Relaxed point defects in AgZn6AlTe2S6 (Pmn21)

Each is one defect in a periodic cell, named by the atoms that it adds and removes. Nearby atoms may have rearranged, and its site needn't be the most stable one. Unless it was free, the lattice is the bulk crystal's, which may come from another functional.

Zn in place of one Te atom (Ag4Al4S24Te7Zn25, charge -1, atomic moments summing to 0.5 μB), loosely relaxed in r2SCAN:
64
Lattice="-7.9781 0 6.4513 -7.9781 0 -6.4513 0 -13.7703 0" pbc="T T T"
Ag -7.976 -12.698 -6.296
Te -7.977 -8.07 -5.872
S -7.98 -1.413 -5.672
Zn -9.802 -4.62 -3.54
Zn -6.155 -4.621 -3.538
Zn -9.83 -11.279 -3.393
Zn -6.129 -11.279 -3.389
Al -7.98 -1.329 -3.29
Zn -7.978 -8.036 -3.244
Ag -11.926 -1.05 -3.216
Ag -4.045 -1.05 -3.214
Zn -7.979 -12.735 -2.898
S -11.912 -12.315 -2.568
S -4.045 -12.314 -2.573
S -10.028 -9.052 -2.642
S -5.926 -9.052 -2.643
S -7.978 -5.768 -2.634
Te -11.989 -5.715 -2.642
Te -3.967 -5.715 -2.643
S -9.842 -2.498 -2.638
S -6.119 -2.5 -2.634
Al -11.996 -12.366 -0.311
Al -3.958 -12.363 -0.315
Zn -13.794 -9.225 -0.317
Zn -10.144 -9.174 -0.321
Zn -5.813 -9.171 -0.322
Zn -2.161 -9.224 -0.316
Zn -7.978 -5.608 -0.288
Zn -14.148 -2.415 -0.264
Zn -9.855 -2.448 -0.314
Zn -6.101 -2.447 -0.31
Zn -1.809 -2.415 -0.27
Ag -7.977 -12.659 0.027
Zn -11.967 -5.742 -0.031
Zn -3.989 -5.742 -0.031
S -10.122 -11.378 0.516
S -5.832 -11.376 0.513
Te -11.977 -1.118 0.468
Te -3.977 -1.115 0.464
S -13.784 -11.357 0.606
S -2.171 -11.356 0.604
Te -7.979 -8.064 0.601
S -11.972 -8.024 0.579
S -3.983 -8.024 0.58
S -13.983 -4.622 0.568
S -9.946 -4.621 0.578
S -6.009 -4.62 0.579
S -1.972 -4.622 0.566
S -7.979 -1.384 0.639
Zn -10.139 -11.367 2.908
Zn -5.814 -11.369 2.904
Zn -11.923 -8.17 2.924
Zn -4.03 -8.17 2.925
Zn -9.801 -4.559 2.923
Zn -6.156 -4.56 2.924
Al -7.979 -1.379 2.933
Zn -7.978 -8.031 3.211
Te -7.976 -12.649 3.73
S -9.979 -9.178 3.785
S -5.975 -9.18 3.782
S -7.978 -5.742 3.818
S -9.805 -2.385 3.795
S -6.154 -2.386 3.8
Zn -7.978 -5.609 6.17

Zn in place of one Te atom (Ag4Al4S24Te7Zn25, charge -3, atomic moments summing to 0.5 μB), loosely relaxed in r2SCAN:
64
Lattice="-7.9781 0 6.4513 -7.9781 0 -6.4513 0 -13.7703 0" pbc="T T T"
Zn -8.035 -8.119 -5.896
S -7.978 -1.374 -5.789
Zn -7.998 -8.045 -3.609
Zn -9.747 -4.625 -3.568
Zn -10.168 -11.27 -3.533
Zn -5.827 -11.257 -3.547
Zn -6.16 -4.619 -3.517
Al -7.981 -1.379 -3.513
Te -7.995 -12.628 -2.812
Te -11.941 -5.692 -2.661
S -9.801 -2.412 -2.682
S -6.168 -2.408 -2.652
S -11.99 -12.404 -2.567
S -4.043 -12.431 -2.566
S -10.028 -9.142 -2.642
S -5.998 -9.134 -2.643
S -7.961 -5.761 -2.621
Te -3.966 -5.699 -2.643
Al -4.024 -12.375 -0.29
Al -12.015 -12.29 -0.294
Zn -10.071 -9.126 -0.321
Zn -5.915 -9.121 -0.31
Zn -2.019 -9.133 -0.255
Zn -13.885 -8.859 -0.304
Zn -7.953 -5.733 -0.285
Zn -6.122 -2.494 -0.286
Zn -1.828 -2.523 -0.277
Zn -14.085 -2.423 -0.28
Zn -9.805 -2.431 -0.319
Ag -7.998 -12.665 -0.047
Zn -3.918 -5.788 -0.026
Zn -11.912 -5.719 -0.042
Te -3.984 -1.155 0.426
Te -11.945 -1.063 0.426
S -10.153 -11.363 0.534
S -5.846 -11.374 0.552
S -2.216 -11.416 0.581
S -13.804 -11.258 0.559
S -11.909 -7.964 0.582
S -4.019 -8.045 0.56
S -1.887 -4.679 0.556
S -9.907 -4.585 0.55
S -5.97 -4.648 0.555
S -13.871 -4.546 0.604
S -7.957 -1.393 0.68
Te -8 -8.08 0.757
Zn -10.198 -11.327 2.887
Zn -5.835 -11.289 2.913
Zn -12.024 -8.186 2.918
Zn -3.993 -8.18 2.888
Zn -9.755 -4.596 2.907
Zn -6.161 -4.616 2.899
Al -7.978 -1.389 2.963
Ag -11.983 -1.133 3.184
Ag -3.994 -1.104 3.18
Te -8.008 -12.637 3.654
S -10.154 -9.228 3.741
S -5.907 -9.166 3.753
S -7.96 -5.691 3.806
S -9.81 -2.399 3.799
S -6.149 -2.403 3.801
Zn -8.05 -8.11 4.598
Zn -7.711 -5.871 6.229
Ag -7.966 -12.583 6.431

Zn in place of one Ag atom (Ag3Al4S24Te8Zn25, charge +1), loosely relaxed in r2SCAN:
64
Lattice="-7.9781 0 6.4513 -7.9781 0 -6.4513 0 -13.7703 0" pbc="T T T"
Te -7.977 -8.068 -5.857
S -7.977 -1.211 -5.806
Zn -10.095 -11.343 -3.502
Zn -5.861 -11.34 -3.499
Zn -9.793 -4.563 -3.532
Zn -6.163 -4.56 -3.531
Al -7.977 -1.351 -3.485
Zn -7.98 -8.03 -3.238
Ag -3.996 -1.098 -3.225
Te -7.977 -12.634 -2.701
S -10 -9.169 -2.659
S -5.956 -9.165 -2.659
S -9.795 -2.383 -2.658
Te -11.963 -5.694 -2.639
S -7.977 -5.744 -2.635
Te -3.993 -5.697 -2.641
S -6.162 -2.382 -2.649
S -11.957 -12.378 -2.54
S -3.996 -12.378 -2.539
Al -11.996 -12.411 -0.271
Al -3.956 -12.414 -0.269
Zn -13.802 -9.197 -0.31
Zn -10.148 -9.205 -0.309
Zn -5.803 -9.204 -0.31
Zn -2.151 -9.203 -0.306
Zn -7.978 -5.611 -0.282
Zn -14.108 -2.42 -0.288
Zn -9.805 -2.436 -0.293
Zn -6.144 -2.437 -0.284
Zn -1.844 -2.42 -0.293
Zn -11.973 -5.736 -0.025
Zn -3.979 -5.733 -0.026
Ag -7.98 -12.632 0.068
S -13.927 -11.455 0.546
S -2.022 -11.459 0.544
Te -11.961 -1.137 0.471
Te -3.987 -1.137 0.473
S -10.198 -11.373 0.616
S -5.755 -11.372 0.611
Te -7.973 -8.085 0.581
S -11.978 -8.043 0.591
S -3.974 -8.041 0.59
S -14.004 -4.59 0.573
S -9.945 -4.61 0.57
S -6.009 -4.614 0.572
S -1.947 -4.588 0.572
S -7.976 -1.364 0.707
Zn -11.966 -8.161 2.947
Zn -3.987 -8.158 2.945
Zn -9.799 -4.578 2.913
Zn -6.156 -4.577 2.914
Zn -10.141 -11.316 2.967
Zn -5.81 -11.314 2.962
Al -7.976 -1.426 2.972
Zn -7.977 -8.025 3.194
Ag -3.988 -1.098 3.225
Te -7.975 -12.652 3.774
S -9.991 -9.154 3.809
S -5.96 -9.152 3.806
S -7.977 -5.747 3.812
S -9.81 -2.401 3.811
S -6.145 -2.402 3.816
Zn -7.977 -5.605 6.157
Zn -7.971 -12.666 6.39

Zn in place of one Al atom (Ag4Al3S24Te8Zn25, charge -1), loosely relaxed in r2SCAN:
64
Lattice="-7.9781 0 6.4513 -7.9781 0 -6.4513 0 -13.7703 0" pbc="T T T"
Te -7.98 -8.067 -5.859
S -7.981 -1.384 -5.835
Zn -10.091 -11.336 -3.493
Zn -5.865 -11.337 -3.495
Zn -9.805 -4.539 -3.507
Zn -6.155 -4.544 -3.5
Zn -7.978 -1.41 -3.502
Zn -7.977 -8.029 -3.242
Ag -11.947 -1.1 -3.218
Ag -4.023 -1.096 -3.218
Te -7.978 -12.629 -2.766
S -10.002 -9.142 -2.645
S -5.953 -9.144 -2.644
S -7.981 -5.754 -2.628
Te -11.978 -5.709 -2.629
Te -3.978 -5.709 -2.629
S -9.855 -2.425 -2.611
S -6.104 -2.429 -2.606
S -11.969 -12.362 -2.534
S -3.987 -12.36 -2.533
Al -11.971 -12.38 -0.262
Al -3.986 -12.381 -0.261
Zn -13.79 -9.205 -0.304
Zn -10.145 -9.207 -0.305
Zn -5.812 -9.205 -0.303
Zn -2.168 -9.205 -0.305
Zn -7.978 -5.603 -0.283
Zn -14.143 -2.428 -0.295
Zn -9.836 -2.439 -0.308
Zn -6.12 -2.436 -0.303
Zn -1.817 -2.429 -0.301
Ag -7.982 -12.676 -0.025
Ag -0.002 -12.683 -0.002
Zn -11.969 -5.738 -0.012
Zn -3.989 -5.736 -0.012
Te -11.98 -1.118 0.477
Te -3.974 -1.12 0.478
S -13.793 -11.36 0.582
S -10.146 -11.364 0.594
S -5.812 -11.364 0.589
S -2.164 -11.36 0.585
Te -7.979 -8.07 0.594
S -11.966 -8.029 0.596
S -3.989 -8.027 0.596
S -13.981 -4.616 0.591
S -9.947 -4.624 0.585
S -6.009 -4.622 0.587
S -1.974 -4.617 0.586
S -7.98 -1.403 0.683
Zn -10.117 -11.333 2.949
Zn -5.835 -11.333 2.943
Zn -11.969 -8.16 2.95
Zn -3.989 -8.16 2.95
Zn -9.798 -4.559 2.92
Zn -6.16 -4.56 2.922
Al -7.979 -1.399 2.947
Zn -7.977 -8.027 3.21
Te -7.974 -12.645 3.683
S -5.96 -9.152 3.803
S -9.996 -9.149 3.803
S -7.979 -5.746 3.827
S -9.811 -2.395 3.789
S -6.151 -2.398 3.794
Zn -7.977 -5.595 6.187

Al in place of one S atom (Ag4Al5S23Te8Zn24, charge +1), loosely relaxed in r2SCAN:
64
Lattice="-7.9781 0 6.4513 -7.9781 0 -6.4513 0 -13.7703 0" pbc="T T T"
Ag -7.975 -12.641 -6.428
Te -7.985 -8.077 -5.88
S -7.946 -1.394 -5.864
Zn -6.681 -4.405 -3.849
Al -7.829 -1.778 -3.628
Zn -10.037 -11.448 -3.459
Zn -5.887 -11.361 -3.463
Zn -9.922 -4.632 -3.538
Zn -8.037 -8.087 -3.278
Ag -11.87 -1.112 -2.982
Te -7.879 -12.925 -2.793
S -10.02 -9.228 -2.653
Te -12.056 -5.755 -2.674
S -8.091 -5.805 -2.655
Te -4.243 -5.375 -2.686
S -6.003 -9.152 -2.649
S -9.715 -2.5 -2.596
S -11.952 -12.369 -2.464
S -3.963 -12.298 -2.478
Al -5.423 -2.704 -2.486
Zn -14.151 -2.496 -0.386
Zn -13.793 -9.205 -0.313
Zn -10.146 -9.211 -0.307
Zn -5.82 -9.21 -0.308
Zn -2.187 -9.154 -0.301
Zn -8.027 -5.594 -0.304
Zn -1.842 -2.439 -0.281
Al -11.967 -12.362 -0.197
Al -3.942 -12.325 -0.199
Zn -9.768 -2.445 -0.237
Ag -7.962 -12.629 -0.066
Zn -11.985 -5.758 -0.08
Zn -4.056 -5.699 -0.043
Zn -5.899 -2.301 -0.008
S -14.063 -4.679 0.4
S -4.02 -7.984 0.549
Te -12.006 -1.177 0.535
S -13.79 -11.354 0.629
S -10.114 -11.373 0.614
S -5.803 -11.361 0.614
S -2.124 -11.304 0.627
Te -7.988 -8.056 0.558
S -11.975 -8.008 0.584
S -9.995 -4.622 0.559
S -6.065 -4.576 0.573
S -2.023 -4.616 0.55
S -7.916 -1.367 0.687
Te -3.792 -0.999 0.708
Zn -3.998 -8.21 2.901
Zn -12.08 -8.133 2.901
Zn -9.871 -4.555 2.883
Zn -6.249 -4.608 2.919
Zn -5.818 -11.324 2.974
Zn -10.103 -11.234 2.96
Al -7.928 -1.34 2.957
Zn -8.014 -8.034 3.162
Ag -11.694 -0.912 3.239
Te -7.978 -12.608 3.718
S -6.109 -2.408 3.746
S -5.986 -9.14 3.797
S -10.082 -9.037 3.798
S -8.094 -5.757 3.771
S -9.736 -2.398 3.819
Zn -8.086 -5.662 6.098

Al in place of one S atom (Ag4Al5S23Te8Zn24, charge +3), loosely relaxed in r2SCAN:
64
Lattice="-7.9781 0 6.4513 -7.9781 0 -6.4513 0 -13.7703 0" pbc="T T T"
S -7.987 -1.337 -5.892
Te -7.973 -8.039 -5.821
Al -5.71 -2.497 -4.334
Zn -6.224 -5.163 -3.555
Al -7.989 -1.324 -3.595
Zn -10.151 -11.339 -3.49
Zn -5.857 -11.272 -3.495
Zn -9.852 -4.583 -3.54
Zn -8.031 -8.146 -3.22
Ag -11.82 -1.072 -3.228
Te -7.958 -12.661 -2.744
S -4.012 -12.361 -2.553
S -10.037 -9.189 -2.608
S -5.962 -9.122 -2.617
S -8.102 -5.828 -2.597
Te -11.99 -5.697 -2.598
Te -3.961 -5.659 -2.606
S -9.684 -2.434 -2.643
S -11.991 -12.402 -2.511
Zn -14.232 -2.354 -0.605
Al -12.018 -12.256 -0.255
Al -4.003 -12.306 -0.273
Zn -10.168 -9.194 -0.272
Zn -5.81 -9.185 -0.282
Zn -2.173 -9.158 -0.27
Zn -13.794 -9.148 -0.307
Zn -7.98 -5.676 -0.252
Zn -9.708 -2.542 -0.309
Zn -1.863 -2.492 -0.337
Ag -7.993 -12.565 -0.003
Zn -11.875 -5.781 -0.021
Zn -3.991 -5.778 0.01
Zn -6.047 -2.438 0.379
Te -11.995 -1.18 0.356
Te -3.918 -1.087 0.418
S -10.169 -11.37 0.618
S -5.826 -11.355 0.598
S -13.84 -11.321 0.609
S -2.179 -11.335 0.61
Te -7.989 -8.098 0.615
S -11.979 -8.004 0.634
S -3.997 -8.014 0.624
S -6.019 -4.683 0.595
S -9.916 -4.639 0.589
S -2.002 -4.603 0.589
S -13.947 -4.476 0.643
S -8.005 -1.32 0.652
Zn -5.843 -11.309 2.95
Zn -6.198 -4.681 2.944
Zn -9.753 -4.58 2.899
Al -8.016 -1.318 2.928
Zn -10.135 -11.269 2.967
Zn -11.964 -8.181 2.966
Zn -3.993 -8.171 2.963
Ag -11.752 -0.959 3.124
Zn -7.978 -8.057 3.213
S -6.134 -2.397 3.611
Te -7.997 -12.62 3.68
S -10.006 -9.118 3.847
S -5.957 -9.142 3.819
S -9.798 -2.414 3.774
S -8.01 -5.764 3.865
Zn -8.087 -5.635 6.185
Ag -8.014 -12.559 6.416

Al in place of one S atom (Ag4Al5S23Te8Zn24, charge +5), relaxed in r2SCAN:
64
Lattice="-7.9781 0 6.4513 -7.9781 0 -6.4513 0 -13.7703 0" pbc="T T T"
Te -7.944 -8.142 -5.799
S -8.113 -1.444 -5.812
Zn -9.871 -4.562 -3.584
Zn -10.15 -11.355 -3.529
Zn -5.875 -11.278 -3.513
Al -8.049 -1.295 -3.541
Zn -8.016 -8.15 -3.204
Ag -4.193 -0.895 -3.22
Te -7.99 -12.612 -2.79
Te -4.038 -5.569 -2.825
Zn -6.402 -4.542 -2.839
S -9.852 -2.4 -2.76
S -10.044 -9.185 -2.664
S -4.007 -12.307 -2.567
S -5.952 -9.11 -2.626
S -8.165 -5.825 -2.556
Te -11.972 -5.717 -2.629
S -6.215 -2.32 -2.63
S -11.964 -12.441 -2.489
Zn -14.3 -1.844 -0.586
Zn -9.733 -2.417 -0.503
Zn -13.808 -9.256 -0.389
Zn -10.14 -9.325 -0.352
Zn -0.525 -5.935 -0.387
Al -4.005 -12.317 -0.29
Al -11.968 -12.215 -0.259
Zn -5.808 -9.224 -0.297
Zn -2.189 -9.221 -0.27
Zn -2.015 -2.428 -0.283
Zn -11.452 -6.143 -0.189
Zn -7.818 -5.765 -0.242
Zn -6.145 -2.34 -0.22
Ag -7.923 -12.595 -0.076
Ag -0.045 -12.682 -0.004
Zn -4.097 -5.729 0.005
Te -11.993 -1.263 0.424
Te -4.034 -1.052 0.441
S -4.011 -7.978 0.53
S -2.094 -4.602 0.526
S -13.838 -11.392 0.59
S -10.098 -11.435 0.624
S -5.823 -11.365 0.597
S -2.171 -11.377 0.586
S -11.961 -8.167 0.589
Te -8.027 -8.144 0.605
S -6.048 -4.555 0.595
S -8.053 -1.326 0.564
S -10.073 -4.503 0.728
Al -11.419 -3.232 2.241
Al -8.01 -1.279 2.802
Zn -5.816 -11.41 2.933
Zn -11.969 -8.302 2.895
Zn -3.996 -8.189 2.874
Zn -10.1 -11.29 2.964
Zn -9.431 -4.814 3.025
Zn -6.111 -4.537 2.961
Zn -7.937 -8.238 3.188
Ag -4.001 -1.06 3.189
Te -7.995 -12.648 3.712
S -9.779 -2.505 3.714
S -6.211 -2.333 3.679
S -5.912 -9.224 3.763
S -10.013 -9.117 3.841
S -7.776 -5.93 3.898

Al in place of one S atom (Ag4Al5S23Te8Zn24, charge -1), loosely relaxed in r2SCAN:
64
Lattice="-7.9781 0 6.4513 -7.9781 0 -6.4513 0 -13.7703 0" pbc="T T T"
Te -7.758 -7.702 -5.885
S -8.029 -1.329 -5.745
Zn -10.06 -11.327 -3.497
Zn -5.772 -11.314 -3.495
Zn -9.767 -4.569 -3.514
Al -7.96 -1.403 -3.469
Zn -6.365 -4.49 -3.374
Zn -7.903 -7.962 -3.256
Ag -11.953 -1.1 -3.156
Te -7.923 -12.635 -2.76
S -9.902 -9.158 -2.66
S -5.884 -9.127 -2.668
Te -11.938 -5.699 -2.664
Te -4.02 -5.69 -2.578
S -9.79 -2.396 -2.617
S -11.908 -12.365 -2.501
S -3.926 -12.377 -2.525
S -6.152 -2.323 -2.504
S -8.076 -5.781 -2.437
Zn -14.64 -2.866 -0.472
Al -3.909 -12.301 -0.252
Zn -10.027 -9.36 -0.313
Zn -5.704 -9.153 -0.322
Zn -13.669 -9.142 -0.256
Zn -2.001 -9.034 -0.271
Zn -9.923 -2.443 -0.25
Al -11.981 -12.491 -0.22
Zn -6.186 -2.372 -0.189
Zn -1.937 -2.36 -0.219
Zn -7.954 -5.624 -0.139
Ag -7.869 -12.656 -0.01
Ag -15.919 -12.62 0.016
Zn -11.872 -5.816 -0.015
Zn -3.972 -5.725 -0.012
Te -12.2 -1.296 0.386
Te -4.029 -1.023 0.532
S -10.106 -11.518 0.618
S -13.752 -11.34 0.603
S -5.742 -11.315 0.599
S -2.085 -11.25 0.591
S -11.756 -8.138 0.594
Te -7.896 -8.138 0.597
S -3.895 -8.002 0.614
S -9.894 -4.619 0.586
S -5.975 -4.584 0.582
S -2.039 -4.545 0.598
S -8.078 -1.356 0.695
Al -13.917 -4.962 0.824
Zn -11.869 -8.108 2.94
Zn -6.146 -4.586 2.904
Zn -9.895 -4.549 2.901
Al -8.031 -1.383 2.947
Zn -10.052 -11.325 2.971
Zn -5.767 -11.314 2.968
Zn -3.905 -8.144 2.966
Ag -11.991 -1.087 3.118
Zn -7.904 -8.053 3.192
Te -7.914 -12.639 3.712
S -8.029 -5.745 3.665
S -6.186 -2.384 3.719
S -9.909 -9.139 3.836
S -5.882 -9.142 3.84
S -9.843 -2.375 3.849
Zn -8.039 -5.079 5.891

Al in place of one S atom (Ag4Al5S23Te8Zn24, charge -3), loosely relaxed in r2SCAN:
64
Lattice="-7.9781 0 6.4513 -7.9781 0 -6.4513 0 -13.7703 0" pbc="T T T"
Te -7.932 -8.031 -5.884
S -8.035 -1.273 -5.748
Zn -9.769 -4.625 -3.554
Zn -10.084 -11.321 -3.509
Zn -5.785 -11.322 -3.506
Zn -6.395 -4.468 -3.478
Al -7.959 -1.429 -3.494
Zn -7.931 -7.999 -3.287
Ag -11.94 -1.064 -3.162
Te -7.943 -12.631 -2.775
S -9.951 -9.154 -2.657
S -5.907 -9.151 -2.654
Te -11.953 -5.695 -2.633
Te -4.05 -5.693 -2.59
S -9.795 -2.427 -2.644
S -3.938 -12.39 -2.537
S -11.913 -12.333 -2.501
S -8.066 -5.817 -2.457
S -6.181 -2.299 -2.445
Zn -14.309 -2.639 -0.412
Al -3.964 -12.4 -0.262
Zn -10.032 -9.225 -0.313
Zn -5.717 -9.191 -0.316
Zn -13.727 -9.144 -0.263
Zn -9.953 -2.444 -0.27
Al -11.839 -12.371 -0.202
Zn -2.064 -9.216 -0.234
Zn -7.926 -5.597 -0.165
Zn -1.83 -2.448 -0.232
Zn -6.196 -2.379 -0.136
Ag -7.901 -12.656 -0.036
Ag -15.851 -12.6 0.021
Zn -3.949 -5.729 -0.025
Zn -11.938 -5.758 0.054
Te -12.081 -1.071 0.387
Te -3.99 -1.103 0.517
S -10.011 -11.357 0.628
S -5.764 -11.356 0.602
S -2.147 -11.405 0.595
S -13.696 -11.333 0.602
S -11.817 -8.115 0.583
Te -7.879 -8.105 0.607
S -3.923 -8.038 0.601
S -9.859 -4.61 0.581
S -5.972 -4.588 0.612
S -2.005 -4.615 0.579
Al -13.852 -4.618 0.715
S -8.103 -1.337 0.68
Zn -11.914 -8.107 2.924
Zn -3.945 -8.109 2.946
Zn -9.887 -4.582 2.908
Al -8.041 -1.38 2.931
Zn -10.067 -11.293 2.98
Zn -5.782 -11.303 2.974
Zn -6.186 -4.591 2.962
Ag -12.031 -1.151 3.13
Zn -7.965 -8.033 3.214
Te -7.937 -12.628 3.716
S -8.054 -5.768 3.704
S -6.187 -2.339 3.662
S -9.972 -9.14 3.848
S -5.917 -9.132 3.82
S -9.841 -2.385 3.835
Zn -7.829 -5.336 6.071

Al in place of one S atom (Ag4Al5S23Te8Zn24, charge +2, atomic moments summing to 0.4 μB), loosely relaxed in r2SCAN:
64
Lattice="-7.9781 0 6.4513 -7.9781 0 -6.4513 0 -13.7703 0" pbc="T T T"
Te -7.994 -8.088 -5.853
S -8.041 -1.36 -5.895
Al -5.604 -2.211 -3.713
Zn -6.074 -4.749 -3.604
Al -8.028 -1.202 -3.617
Zn -10.201 -11.276 -3.494
Zn -5.922 -11.273 -3.534
Zn -9.763 -4.558 -3.541
Zn -7.984 -8.031 -3.244
Ag -11.873 -1.105 -3.249
Te -8.042 -12.56 -2.739
Te -11.926 -5.694 -2.672
S -7.936 -5.713 -2.651
S -10.019 -9.125 -2.633
S -5.966 -9.129 -2.645
Te -3.934 -5.726 -2.622
S -9.692 -2.381 -2.639
S -12.005 -12.416 -2.514
S -4.051 -12.287 -2.536
Zn -14.243 -2.517 -0.422
Al -4.041 -12.318 -0.257
Zn -13.799 -9.176 -0.313
Zn -10.172 -9.207 -0.303
Zn -5.82 -9.203 -0.309
Zn -2.179 -9.206 -0.299
Zn -8 -5.663 -0.308
Zn -9.796 -2.516 -0.296
Zn -1.872 -2.522 -0.311
Al -12.041 -12.332 -0.25
Zn -11.962 -5.799 -0.091
Ag -8.007 -12.635 0.007
Ag -0.065 -12.609 -0.029
Zn -3.98 -5.793 -0.01
Zn -6.087 -2.468 0.347
Te -3.964 -1.111 0.382
S -14.003 -4.656 0.496
S -9.959 -4.656 0.544
Te -12.064 -1.201 0.489
S -13.861 -11.358 0.582
S -10.191 -11.391 0.585
S -5.862 -11.366 0.605
S -2.209 -11.369 0.606
Te -7.997 -8.103 0.579
S -11.981 -8.035 0.605
S -4.002 -8.049 0.596
S -6.023 -4.699 0.587
S -1.987 -4.642 0.579
S -8.03 -1.36 0.694
Zn -10.145 -11.275 2.924
Zn -11.966 -8.183 2.944
Zn -3.999 -8.165 2.935
Zn -9.765 -4.663 2.864
Zn -6.158 -4.665 2.947
Zn -5.861 -11.329 2.958
Al -7.975 -1.376 2.978
Zn -7.973 -8.071 3.189
Ag -11.437 -0.782 3.188
Te -8.021 -12.64 3.686
S -6.111 -2.413 3.72
S -5.955 -9.155 3.803
S -9.998 -9.148 3.815
S -7.976 -5.793 3.816
S -9.758 -2.493 3.793
Zn -8.033 -5.662 6.149

Al in place of one S atom (Ag4Al5S23Te8Zn24, charge +4, atomic moments summing to 0.5 μB), loosely relaxed in r2SCAN:
64
Lattice="-7.9781 0 6.4513 -7.9781 0 -6.4513 0 -13.7703 0" pbc="T T T"
Te -7.941 -8.101 -5.809
S -8.103 -1.469 -5.809
Zn -10.147 -11.342 -3.543
Zn -5.87 -11.301 -3.532
Zn -9.821 -4.575 -3.543
Al -8.043 -1.343 -3.537
Ag -4.233 -0.868 -3.292
Zn -7.996 -8.102 -3.207
Zn -6.216 -4.589 -2.901
Te -7.99 -12.634 -2.803
S -10.012 -9.177 -2.655
Te -3.96 -5.767 -2.66
S -9.864 -2.404 -2.741
S -4.004 -12.303 -2.559
S -5.967 -9.144 -2.634
S -8.065 -5.788 -2.571
Te -11.966 -5.726 -2.62
S -6.197 -2.343 -2.614
S -11.97 -12.392 -2.524
Zn -14.246 -1.758 -0.573
Zn -9.757 -2.424 -0.467
Zn -13.799 -9.224 -0.37
Zn -0.552 -5.922 -0.416
Al -4.002 -12.321 -0.283
Al -11.946 -12.217 -0.281
Zn -10.101 -9.29 -0.338
Zn -5.812 -9.214 -0.302
Zn -2.163 -9.219 -0.28
Zn -2.005 -2.446 -0.346
Zn -11.432 -6.137 -0.191
Zn -7.903 -5.671 -0.214
Zn -6.145 -2.365 -0.207
Ag -7.94 -12.616 -0.071
Ag -0.012 -12.706 -0.007
Zn -4.07 -5.78 0.06
Te -11.945 -1.117 0.392
Te -4.024 -1.073 0.439
S -13.821 -11.37 0.571
S -10.085 -11.401 0.612
S -5.831 -11.362 0.587
S -2.151 -11.381 0.569
S -11.943 -8.156 0.609
Te -7.996 -8.089 0.594
S -3.997 -8.034 0.586
S -6.029 -4.576 0.615
S -2.083 -4.595 0.566
S -8.052 -1.344 0.589
S -10.003 -4.543 0.675
Al -11.715 -3.303 2.132
Al -8.073 -1.331 2.83
Zn -5.835 -11.376 2.925
Zn -11.964 -8.314 2.931
Zn -3.994 -8.218 2.919
Zn -10.096 -11.313 2.955
Zn -9.575 -4.775 3.022
Zn -6.122 -4.548 2.976
Zn -7.949 -8.174 3.176
Ag -4.023 -1.046 3.188
Te -8.002 -12.668 3.699
S -9.914 -2.496 3.661
S -6.243 -2.346 3.698
S -5.942 -9.201 3.781
S -9.982 -9.15 3.834
S -7.848 -5.872 3.865

Al in place of one S atom (Ag4Al5S23Te8Zn24, charge -2, atomic moments summing to 0.4 μB), loosely relaxed in r2SCAN:
64
Lattice="-7.9781 0 6.4513 -7.9781 0 -6.4513 0 -13.7703 0" pbc="T T T"
Te -7.888 -7.902 -5.888
S -8.031 -1.307 -5.748
Zn -10.088 -11.328 -3.503
Zn -5.796 -11.32 -3.499
Zn -9.76 -4.603 -3.531
Al -7.955 -1.418 -3.481
Zn -6.37 -4.483 -3.412
Zn -7.924 -7.982 -3.276
Ag -11.931 -1.083 -3.157
Te -7.946 -12.637 -2.767
S -9.931 -9.161 -2.658
S -5.905 -9.142 -2.657
Te -11.939 -5.706 -2.653
Te -4.015 -5.692 -2.589
S -9.786 -2.419 -2.63
S -11.927 -12.352 -2.503
S -3.948 -12.387 -2.532
S -6.164 -2.31 -2.465
S -8.06 -5.798 -2.447
Zn -14.495 -2.766 -0.469
Al -3.949 -12.352 -0.258
Zn -10.029 -9.285 -0.311
Zn -5.715 -9.168 -0.316
Zn -13.724 -9.145 -0.262
Zn -2.034 -9.14 -0.256
Zn -9.921 -2.445 -0.255
Al -11.928 -12.434 -0.212
Zn -7.921 -5.609 -0.15
Zn -6.179 -2.377 -0.154
Zn -1.892 -2.396 -0.228
Ag -15.904 -12.616 0.02
Ag -7.899 -12.648 -0.025
Zn -11.875 -5.784 0.008
Zn -3.929 -5.733 -0.033
Te -12.142 -1.19 0.377
Te -4.008 -1.058 0.529
S -10.075 -11.435 0.616
S -13.741 -11.339 0.603
S -5.764 -11.336 0.6
S -2.129 -11.336 0.594
S -11.802 -8.128 0.58
Te -7.893 -8.117 0.614
S -3.911 -8.022 0.607
S -9.852 -4.615 0.593
S -5.949 -4.593 0.587
S -2.001 -4.571 0.59
S -8.079 -1.34 0.688
Al -13.81 -4.702 0.782
Zn -11.907 -8.11 2.923
Zn -9.864 -4.563 2.916
Zn -6.152 -4.594 2.916
Al -8.036 -1.378 2.939
Zn -10.079 -11.312 2.967
Zn -5.793 -11.311 2.972
Zn -3.933 -8.141 2.955
Ag -12.014 -1.12 3.119
Zn -7.943 -8.034 3.215
Te -7.94 -12.632 3.714
S -8.019 -5.746 3.713
S -6.182 -2.364 3.676
S -9.955 -9.143 3.83
S -5.911 -9.14 3.826
S -9.841 -2.375 3.842
Zn -7.893 -5.181 6.02
